Relaxed structures: P3121 BaZnO2(10-10) on P-4m2 InGaSb2(100) [zincblende (110)]

3 cells of BaZnO2(10-10) on 4 of InGaSb2(100), with [0001] along [001]; the film is strained by +1.1% and −4.7% in the plane and +2.1% along its normal. The learned potential PET-MAD placed the film on the substrate, for up to three pairs of terminations. DFT then relaxed up to 6 Å on each side of the interface, with the rest of the substrate held and the rest of the film rigid, and the same atoms of each slab alone.

The interface (Ba36Ga20In20O72Sb40Zn36), relaxed in r2SCAN+rVV10:
224
Lattice="0 6.3882 0 -17.7786 0 0 0 0 56" pbc="T T F"
Sb -13.337 1.559 7.002
Sb -8.892 1.559 7.002
Sb -4.447 1.559 7.002
Sb -0.003 1.559 7.002
Ga -15.559 2.757 7.863
Ga -11.115 2.757 7.863
Ga -6.67 2.757 7.863
Ga -2.225 2.757 7.863
In -17.776 0.079 9.435
In -13.331 0.079 9.435
In -8.887 0.079 9.435
In -4.442 0.079 9.435
Sb -15.557 4.736 9.595
Sb -11.112 4.736 9.595
Sb -6.668 4.736 9.595
Sb -2.223 4.736 9.595
Sb -13.334 1.708 11.763
Sb -8.889 1.708 11.763
Sb -4.445 1.708 11.763
Sb 0 1.708 11.763
Ga -15.556 3.194 11.763
Ga -11.112 3.194 11.763
Ga -6.667 3.194 11.763
Ga -2.222 3.194 11.763
In -13.334 0 13.985
In -8.889 0 13.985
In -4.445 0 13.985
In 0 0 13.985
Sb -15.556 4.681 13.985
Sb -11.112 4.681 13.985
Sb -6.667 4.681 13.985
Sb -2.222 4.681 13.985
Sb -13.334 1.708 16.208
Sb -8.889 1.708 16.208
Sb -4.445 1.708 16.208
Sb 0 1.708 16.208
Ga -15.556 3.194 16.208
Ga -11.112 3.194 16.208
Ga -6.667 3.194 16.208
Ga -2.222 3.194 16.208
In -13.334 0 18.43
In -8.889 0 18.43
In -4.445 0 18.43
In 0 0 18.43
Sb -15.556 4.681 18.43
Sb -11.112 4.681 18.43
Sb -6.667 4.681 18.43
Sb -2.222 4.681 18.43
Sb -13.334 1.708 20.652
Sb -8.889 1.708 20.652
Sb -4.445 1.708 20.652
Sb 0 1.708 20.652
Ga -15.556 3.194 20.652
Ga -11.112 3.194 20.652
Ga -6.667 3.194 20.652
Ga -2.222 3.194 20.652
Sb -15.54 4.693 22.83
Sb -11.09 4.728 22.836
Sb -2.234 4.689 22.827
In -17.762 6.359 22.846
In -13.317 0.032 22.901
Sb -6.697 4.7 22.852
In -4.479 6.383 22.878
In -8.892 0.092 23.005
Ga -2.223 3.095 24.929
Sb -17.755 1.65 25.081
Sb -4.482 1.685 25.132
Sb -13.352 1.817 25.073
Ga -15.585 3.265 25.056
Ga -11.123 3.32 25.083
Ga -6.712 3.252 25.079
Sb -8.928 1.808 25.294
Sb -10.922 4.857 27.211
Sb -6.786 4.868 27.241
In -4.195 6.2 27.23
In -0.079 6.222 27.239
In -13.289 6.38 27.175
Sb -2.181 4.274 27.256
Sb -15.438 4.543 27.358
In -8.832 0.419 27.814
Zn -2.431 2.076 28.796
O -0.848 0.981 28.901
O -12.975 1.216 28.914
Zn -7.941 3.257 28.904
O -7.213 1.455 29.044
Zn -14.555 2.342 28.98
O -4.066 0.877 29.111
Zn -5.897 0.159 29.526
O -9.954 0.737 29.576
Zn -11.638 6.229 29.61
O -15.823 0.957 29.698
Zn -17.323 0.036 30.097
Ba -11.26 2.979 30.112
Ba -17.302 3.151 30.056
Ba -5.045 3.291 30.135
O -2.621 3.022 30.526
O -14.783 3.301 30.645
O -8.804 3.485 30.551
O -6.191 5.54 31.105
O -12.244 5.406 31.182
O -0.434 5.369 31.295
Ba -8.291 0.962 31.644
Ba -2.389 0.731 31.749
Ba -14.175 0.876 31.766
Zn -7.596 4.189 31.828
Zn -13.619 4.114 31.862
Zn -1.783 3.961 31.956
O -0.472 2.585 32.45
O -6.266 2.773 32.367
O -12.304 2.717 32.483
O -14.448 4.888 33.403
O -8.434 4.896 33.38
O -2.669 4.855 33.366
Ba -17.041 5.159 33.635
Ba -11.142 5.167 33.557
Ba -5.288 5.205 33.641
O -9.646 1.192 33.944
O -15.595 1.175 34
O -3.743 1.177 33.958
Zn -17.324 1.957 33.986
Zn -11.401 1.963 33.989
Zn -5.488 1.99 33.958
O -12.629 0.642 34.841
O -6.703 0.642 34.841
O -0.777 0.642 34.841
Zn -14.363 6.233 34.833
Zn -8.437 6.233 34.833
Zn -2.511 6.233 34.833
Ba -14.112 3.035 35.245
Ba -8.186 3.035 35.245
Ba -2.259 3.035 35.245
O -17.381 3.335 35.462
O -11.455 3.335 35.462
O -5.529 3.335 35.462
O -15.199 5.467 36.372
O -9.273 5.467 36.372
O -3.347 5.467 36.372
Ba -17.06 0.907 37.002
Ba -11.134 0.907 37.002
Ba -5.208 0.907 37.002
Zn -16.536 4.104 37.002
Zn -10.61 4.104 37.002
Zn -4.684 4.104 37.002
O -15.209 2.737 37.633
O -9.283 2.737 37.633
O -3.357 2.737 37.633
O -17.387 4.872 38.538
O -11.46 4.872 38.538
O -5.534 4.872 38.538
Ba -14.113 5.175 38.762
Ba -8.187 5.175 38.762
Ba -2.26 5.175 38.762
O -12.629 1.18 39.159
O -6.703 1.18 39.159
O -0.777 1.18 39.159
Zn -14.363 1.977 39.169
Zn -8.436 1.977 39.169
Zn -2.51 1.977 39.169
O -15.592 0.642 40.024
O -9.666 0.642 40.024
O -3.74 0.642 40.024
Zn -17.326 6.233 40.016
Zn -11.4 6.233 40.016
Zn -5.474 6.233 40.016
Ba -17.075 3.035 40.428
Ba -11.149 3.035 40.428
Ba -5.223 3.035 40.428
O -14.418 3.335 40.645
O -8.492 3.335 40.645
O -2.566 3.335 40.645
O -12.236 5.467 41.555
O -6.31 5.467 41.555
O -0.384 5.467 41.555
Ba -14.097 0.907 42.185
Ba -8.171 0.907 42.185
Ba -2.244 0.907 42.185
Zn -13.573 4.104 42.185
Zn -7.647 4.104 42.185
Zn -1.721 4.104 42.185
O -12.246 2.737 42.816
O -6.32 2.737 42.816
O -0.394 2.737 42.816
O -14.435 4.886 43.705
O -8.509 4.886 43.705
O -2.583 4.886 43.705
Ba -17.075 5.183 43.934
Ba -11.149 5.183 43.934
Ba -5.222 5.183 43.934
O -15.574 1.187 44.359
O -9.648 1.187 44.359
O -3.722 1.187 44.359
Zn -17.322 1.985 44.359
Zn -11.396 1.985 44.359
Zn -5.469 1.985 44.359
O -12.594 0.64 45.225
O -6.668 0.64 45.225
O -0.742 0.64 45.225
Zn -14.33 6.237 45.191
Zn -8.403 6.237 45.191
Zn -2.477 6.237 45.191
Ba -14.129 3.038 45.61
Ba -8.203 3.038 45.61
Ba -2.277 3.038 45.61
O -17.398 3.349 45.796
O -11.472 3.349 45.796
O -5.546 3.349 45.796
O -15.17 5.522 46.762
O -9.244 5.522 46.762
O -3.318 5.522 46.762
Ba -16.961 0.931 47.375
Ba -11.034 0.931 47.375
Ba -5.108 0.931 47.375
Zn -16.602 4.117 47.378
Zn -10.676 4.117 47.378
Zn -4.749 4.117 47.378
O -15.218 2.833 48.013
O -9.292 2.833 48.013
O -3.365 2.833 48.013
O -17.713 5.131 48.528
O -11.787 5.131 48.528
O -5.86 5.131 48.528
Ba -14.108 4.829 48.993
Ba -8.182 4.829 48.993
Ba -2.256 4.829 48.993
